Relaxed structures from a DFT study of the gas-phase protolysis Pt(MeCp)(CH3)3 + HCOOH → Pt(HCOO)(MeCp)(CH3)2 + CH4

They can include metastable forms and fragments. Learned potentials proposed many of the starting structures.

A free molecule (9 C, 14 H, 2 O and 1 Pt atoms, singlet), relaxed in ωB97X-D3(BJ):
26
pbc="F F F"
Pt 0.167 0.593 -0.003
C -0.315 2.545 0.39
H -1.203 2.617 1.035
H 0.544 3.016 0.889
H -0.5 3.057 -0.563
C -1.714 0.515 -0.806
H -1.859 1.351 -1.502
H -1.786 -0.433 -1.358
H -2.475 0.559 -0.013
C -0.929 -2.541 0.476
H -0.804 -2.833 -0.576
H -0.842 -3.443 1.102
H -1.943 -2.135 0.607
C 0.109 -1.534 0.865
C 1.384 -1.383 0.297
H 1.769 -1.956 -0.544
C 2.084 -0.31 0.982
H 3.095 0.031 0.763
C 1.228 0.209 1.966
H 1.443 1.037 2.64
C -0.049 -0.469 1.845
H -0.904 -0.343 2.51
O 0.766 1.309 -1.82
C 0.873 0.423 -2.768
H 1.184 0.897 -3.726
O 0.677 -0.778 -2.689

An intermediate (10 C, 18 H, 2 O and 1 Pt atoms, singlet), relaxed in ωB97X-D3(BJ):
31
pbc="F F F"
Pt -0.517 0.173 -0.52
C 0.399 -2.119 -0.349
H 0.168 -2.663 -1.271
H 1.3 -2.5 0.153
H -0.426 -2.187 0.369
C 0.01 0.357 -2.501
H 1.064 0.664 -2.487
H -0.087 -0.608 -3.016
H -0.629 1.1 -2.999
C -2.162 -0.792 -1.292
H -2.723 -1.239 -0.457
H -1.863 -1.587 -1.988
H -2.808 -0.081 -1.826
C -0.121 -0.108 2.891
H 0.115 0.48 3.793
H 0.768 -0.712 2.647
H -0.985 -0.752 3.11
C -0.401 0.817 1.751
C 0.648 1.536 1.016
H 1.71 1.4 1.21
C 0.059 2.31 0.024
H 0.58 2.926 -0.708
C -1.37 1.99 0.009
H -2.126 2.482 -0.603
C -1.634 1.165 1.191
H -2.612 0.799 1.503
O 2.604 -0.086 -0.815
C 3.188 -0.437 0.244
H 4.309 -0.507 0.192
O 2.657 -0.712 1.347
H 0.885 -1.109 -0.618
